Relaxed crystal structures

Se2Br2 (Aea2), relaxed in r2SCAN+D4:
{"group": "Aea2", "cell": {"a": 14.572, "b": 6.62, "c": 5.14}, "sites": [["Se", "8b", 0.0506, 0.1287, 0], ["Br", "8b", 0.1676, 0.0623, 0.3181]]}

SeOBr2 (P-1), relaxed in r2SCAN+D4:
{"group": "P-1", "cell": {"a": 6.834, "b": 6.604, "c": 6.255, "alpha": 76.11, "beta": 68.94, "gamma": 59.78}, "sites": [["Se", "2i", 0.124, 0.1221, 0.09], ["O", "2i", 0.1043, 0.8831, 0.1994], ["Br", "2i", 0.3473, 0.1441, 0.2989], ["Br", "2i", 0.747, 0.4306, 0.2685]]}

SeOBr2 (P-1), relaxed in HSE06+D3:
{"group": "P-1", "cell": {"a": 6.72, "b": 6.604, "c": 6.148, "alpha": 76.68, "beta": 70.1, "gamma": 58.85}, "sites": [["Se", "2i", 0.118, 0.1264, 0.086], ["O", "2i", 0.1037, 0.8868, 0.1972], ["Br", "2i", 0.3399, 0.1486, 0.3007], ["Br", "2i", 0.7379, 0.4355, 0.2622]]}

SeBr2 (Pnn2), relaxed in r2SCAN+D4:
{"group": "Pnn2", "cell": {"a": 4.124, "b": 11.475, "c": 3.962}, "sites": [["Se", "2a", 0, 0, 0], ["Br", "4c", 0.212, 0.1418, 0.374]]}

SeBr2 (Pbcn), relaxed in r2SCAN+D4:
{"group": "Pbcn", "cell": {"a": 4.295, "b": 7.679, "c": 11.049}, "sites": [["Se", "4c", 0, 0.9537, 0.25], ["Br", "8d", 0.2241, 0.1498, 0.1082]]}

NSe2Br3 (C2), relaxed in r2SCAN+D4:
{"group": "C2", "cell": {"a": 15.171, "b": 6.633, "c": 4.171, "beta": 124.43}, "sites": [["N", "2a", 0, 0, 0], ["Se", "4c", 0.1032, 0.8636, 0.0297], ["Br", "4c", 0.1912, 0.1715, 0.0201], ["Br", "2a", 0, 0.5311, 0]]}

SeOBrCl (P-1), relaxed in r2SCAN+D4:
{"group": "P-1", "cell": {"a": 6.824, "b": 6.503, "c": 6.085, "alpha": 76.85, "beta": 68.23, "gamma": 57.78}, "sites": [["Se", "2i", 0.1197, 0.1299, 0.0886], ["O", "2i", 0.1074, 0.8867, 0.2033], ["Br", "2i", 0.3324, 0.1675, 0.3029], ["Cl", "2i", 0.7508, 0.4314, 0.2623]]}
